Relaxed structures: Ge/Si0.75Ge0.25 on Si(001)

Each layer is strained to the substrate's lattice, and an alloy is one quasirandom cell.

A superlattice of the two layers (Ge59Si37), relaxed in r2SCAN:
96
Lattice="7.682 0 0 0 7.682 0 0 0 33.9808" pbc="T T T"
Ge 3.831 0.002 0.696
Ge 3.836 3.837 0.69
Ge 0.006 3.862 0.71
Ge 0.011 7.66 0.718
Ge 1.926 0.001 2.173
Ge 1.924 3.839 2.165
Ge 5.758 3.844 2.154
Ge 5.756 7.678 2.154
Ge 1.922 1.921 3.623
Ge 5.76 1.92 3.61
Ge 1.925 5.76 3.62
Ge 5.757 5.761 3.616
Ge 3.843 1.921 5.074
Ge 7.68 1.921 5.072
Ge 0 5.76 5.071
Ge 3.842 5.761 5.077
Ge 3.842 0.001 6.53
Ge 7.681 0 6.528
Ge 3.843 3.84 6.531
Ge 7.681 3.841 6.529
Ge 1.92 0 7.984
Ge 5.762 0 7.986
Ge 1.92 3.841 7.985
Ge 5.762 3.841 7.986
Ge 1.92 1.921 9.441
Ge 5.762 1.921 9.44
Ge 1.92 5.761 9.441
Ge 5.762 5.761 9.44
Ge 3.842 1.921 10.897
Ge 7.681 1.921 10.896
Ge 3.842 5.761 10.896
Ge 7.681 5.761 10.896
Ge 7.68 0 12.349
Ge 3.843 0 12.351
Ge 0 3.841 12.352
Ge 3.841 3.841 12.354
Ge 5.762 0.001 13.81
Ge 1.919 3.842 13.808
Ge 5.763 3.841 13.812
Ge 1.919 7.681 13.799
Ge 1.919 1.914 15.253
Ge 5.762 1.92 15.269
Ge 1.917 5.768 15.258
Ge 5.764 5.763 15.267
Ge 0.009 1.915 16.724
Ge 3.831 1.917 16.719
Ge 0.004 5.768 16.73
Ge 3.836 5.767 16.716
Si 0.003 0.004 18.143
Si 0.03 3.839 18.113
Si 3.811 3.845 18.103
Si 3.837 7.68 18.123
Si 5.75 0.017 19.476
Si 1.925 3.846 19.491
Ge 5.757 3.822 19.465
Si 1.93 7.678 19.491
Si 1.95 1.919 20.839
Si 5.73 1.9 20.857
Si 1.926 5.764 20.864
Ge 5.756 5.783 20.892
Ge 0.001 1.912 22.208
Si 3.837 1.936 22.234
Si 0.031 5.77 22.243
Si 3.809 5.745 22.265
Ge 3.838 0.007 23.647
Si 3.817 3.833 23.619
Ge 0.025 3.858 23.639
Ge 0.003 7.665 23.669
Si 1.925 0.025 25.049
Si 1.949 3.816 25.027
Ge 5.731 3.844 25.047
Si 5.756 7.679 25.068
Si 1.925 1.921 26.408
Si 5.758 1.9 26.436
Ge 1.928 5.761 26.414
Si 5.755 5.782 26.443
Si 0.011 1.918 27.777
Si 3.831 1.914 27.784
Si 3.857 5.769 27.81
Si 7.667 5.765 27.804
Si 0.024 3.834 29.136
Si 3.817 3.838 29.133
Si 0.005 0.008 29.16
Si 3.836 0.005 29.16
Si 5.758 0.024 30.508
Si 1.924 3.845 30.519
Ge 5.759 3.815 30.506
Si 1.924 7.679 30.528
Si 1.947 1.922 31.873
Si 5.735 1.896 31.901
Si 1.921 5.761 31.897
Ge 5.762 5.787 31.919
Ge 0.006 1.917 33.256
Si 3.834 1.917 33.262
Si 0.03 5.765 33.282
Si 3.812 5.764 33.282
